Relaxed structures from a DFT study of H2O adsorbed on chlorinated α-Al2O3(0001), with 5.1 terminal Cl and 5.1 bridging OH per nm²

They can include metastable forms and reference structures, such as a clean host or a free molecule. Learned potentials proposed many of the starting structures, and made any amorphous part.

A slab (Al56Cl14H16O85), relaxed in r2SCAN+rVV10 with the first 49 atoms held:
171
Lattice="12.5758 0 0 -6.2879 10.891 0 0 0 29" pbc="T T F"
Cl 7.958 1.451 5
Cl 3.473 2.996 5
Cl -1.035 4.543 5
Cl 7.07 6.114 5
Cl 2.557 7.667 5
Cl -1.926 9.218 5
Cl 6.163 10.778 5.001
H 1.761 1.189 6.833
H 9.84 2.751 6.829
H 5.354 4.301 6.833
H 0.86 5.86 6.831
H -3.632 7.416 6.831
H 4.453 8.972 6.831
H -0.038 10.528 6.832
Al 7.937 1.525 7.087
Al 3.446 3.079 7.087
Al -1.046 4.635 7.087
Al 7.04 6.192 7.087
Al 2.547 7.748 7.087
Al -1.944 9.303 7.087
Al 6.141 10.86 7.087
O 1.212 1.088 7.631
O 9.296 2.645 7.631
O 4.805 4.2 7.631
O 0.312 5.756 7.629
O -4.177 7.312 7.631
O 3.905 8.868 7.629
O -0.585 10.424 7.63
O 10.987 0.624 7.8
O 3.785 1.535 7.829
O 6.496 2.179 7.801
O -0.706 3.09 7.828
O 2.005 3.735 7.8
O 7.378 4.646 7.828
O -2.487 5.291 7.801
O 2.886 6.202 7.827
O 5.598 6.847 7.8
O -1.605 7.758 7.828
O 1.106 8.403 7.801
O 6.479 9.314 7.828
O -3.385 9.959 7.801
O 1.988 10.87 7.827
Al 5.338 1.126 8.641
Al 0.847 2.682 8.64
Al 8.931 4.238 8.641
Al 4.44 5.794 8.639
Al -0.051 7.349 8.64
Al -4.543 8.906 8.641
Al 3.542 10.462 8.64
Al 2.734 0.52 8.987
Al 10.82 2.076 8.986
Al 6.329 3.631 8.987
Al 1.836 5.187 8.984
Al -2.656 6.744 8.986
Al 5.429 8.302 8.988
Al 0.937 9.855 8.985
O 4.308 0.077 9.879
O 6.747 0.545 9.912
O 9.612 0.965 9.924
O -0.185 1.635 9.882
O 2.254 2.103 9.91
O 5.12 2.521 9.92
O 7.903 3.189 9.885
O 10.338 3.658 9.913
O 0.626 4.076 9.921
O 3.41 4.746 9.877
O 5.85 5.215 9.914
O 8.711 5.632 9.924
O -1.084 6.301 9.879
O 1.355 6.767 9.906
O 4.22 7.187 9.921
O 7.001 7.86 9.885
O -3.137 8.325 9.914
O -0.274 8.743 9.92
O 2.512 9.415 9.876
O 4.953 9.884 9.916
O -4.765 10.297 9.927
Al 12.563 0.007 10.748
Al 8.073 1.554 10.74
Al 3.58 3.115 10.73
Al -0.913 4.67 10.733
Al 7.174 6.227 10.737
Al 2.678 7.784 10.729
Al -1.811 9.337 10.737
Al 5.412 1.026 11.244
Al 0.913 2.588 11.243
Al 9.003 4.133 11.248
Al 4.511 5.702 11.243
Al 0.015 7.254 11.24
Al -4.48 8.812 11.248
Al 3.613 10.366 11.247
O 3.873 1.626 12.047
O 8.361 0.073 12.053
O 11.218 0.486 12.086
O 1.087 0.954 12.093
O 6.735 2.045 12.066
O 9.181 2.507 12.123
O -0.627 3.183 12.058
O 2.241 3.603 12.067
O 4.683 4.07 12.098
O 7.467 4.737 12.064
O -2.258 5.156 12.073
O 0.188 5.624 12.096
O 2.97 6.29 12.057
O 5.834 6.715 12.073
O 8.273 7.18 12.11
O -1.524 7.85 12.058
O 1.339 8.261 12.052
O 3.79 8.732 12.093
O 6.56 9.41 12.079
O -3.15 9.823 12.07
O -0.707 10.287 12.105
Al 2.658 0.514 12.984
Al 10.758 2.057 13.037
Al 6.253 3.625 12.994
Al 1.759 5.186 13
Al -2.729 6.74 13.004
Al 5.35 8.306 13.015
Al 0.872 9.84 13.007
Al 8.143 1.454 13.338
Al 3.656 3.023 13.324
Al -0.847 4.578 13.323
Al 7.232 6.138 13.335
Al 2.749 7.691 13.32
Al -1.739 9.245 13.338
Al -6.242 10.822 13.363
O 5.202 2.609 14.149
O 6.975 0.415 14.179
O 9.675 1.046 14.204
O 2.504 1.963 14.157
O -2 3.534 14.193
O 0.702 4.177 14.15
O 6.081 5.082 14.182
O 8.782 5.729 14.18
O 1.595 6.645 14.183
O 4.297 7.28 14.155
O -2.903 8.197 14.186
O -0.194 8.827 14.163
O 5.182 9.768 14.23
O -4.678 10.398 14.161
O -0.299 1.528 14.337
O 7.761 3.057 14.35
O -1.219 6.174 14.325
O 2.365 9.294 14.252
O 3.282 4.607 14.36
O 6.868 7.729 14.36
O -2.106 10.836 14.357
Al 1.063 2.624 14.849
Al 5.537 1.066 14.893
Al 9.117 4.171 14.867
Al 4.636 5.735 14.893
Al 0.146 7.283 14.896
Al -4.347 8.85 14.892
Al 3.722 10.387 14.955
H 7.206 2.951 15.142
H -1.742 6.071 15.138
H 1.901 9.169 15.103
H -2.669 10.74 15.144
H -0.835 1.481 15.226
H 2.755 4.471 15.169
H 6.325 7.62 15.161
O 11.14 1.476 16.567
H 10.488 2.18 16.733
Cl 1.354 2.831 16.94
Cl 3.198 9.854 16.942
Cl 5.542 1.18 16.983
Cl 9.147 4.076 16.982
Cl 4.663 5.811 16.983
Cl -0.009 7.226 16.982
Cl -4.384 8.931 16.986
H -0.754 1.57 17.248
